Relaxed structures: P4/mmm TiAl(110) on Fm-3m BaO(100)

1 cell of TiAl(110) on 1 of BaO(100), with [001] along [011]; the film is strained by −1.7% and −4.0% in the plane and +3.1% along its normal. The learned potential PET-MAD placed the film on the substrate, for up to three pairs of terminations. DFT then relaxed up to 6 Å on each side of the interface, with the rest of the substrate held and the rest of the film rigid, and the same atoms of each slab alone.

The interface (6 Al, 7 Ba, 7 O and 6 Ti atoms), relaxed in r2SCAN+rVV10:
26
Lattice="3.9007 0 0 0 3.9007 0 0 0 43.2" pbc="T T F"
Ba 3.9 3.9 6.764
O 1.946 1.942 6.902
O 3.893 0.004 9.436
Ba 1.953 1.954 9.494
Ba 0 0 12.274
O 1.95 1.95 12.274
O 0 0 15.032
Ba 1.95 1.95 15.032
Ba 0 0 17.79
O 1.95 1.95 17.79
Ba 1.95 1.948 20.467
O 3.895 3.895 20.567
Ba 0 3.892 23.314
O 1.95 1.941 23.835
Ti 1.95 1.94 25.76
Al 3.9 3.889 26.402
Al 3.9 1.938 28.222
Ti 1.949 3.888 28.278
Ti 1.949 1.938 30.319
Al 3.9 3.888 30.293
Al 3.899 1.938 32.363
Ti 1.95 3.888 32.356
Ti 1.947 1.937 34.388
Al 3.898 3.888 34.427
Al 3.896 1.936 36.427
Ti 1.945 3.885 36.421

The strained slab of P4/mmm TiAl(110) alone (6 Al and 6 Ti atoms), relaxed in r2SCAN+rVV10:
12
Lattice="3.9007 0 0 0 3.9007 0 0 0 24" pbc="T T F"
Al 3.9 3.886 6.934
Ti 1.95 1.936 6.951
Al 0 1.936 8.907
Ti 1.95 3.886 8.964
Ti 1.95 1.936 10.981
Al 0 3.886 10.972
Al 3.9 1.937 13.011
Ti 1.951 3.886 13.004
Ti 1.948 1.935 15.037
Al 3.899 3.886 15.075
Al 3.897 1.935 17.075
Ti 1.946 3.884 17.07
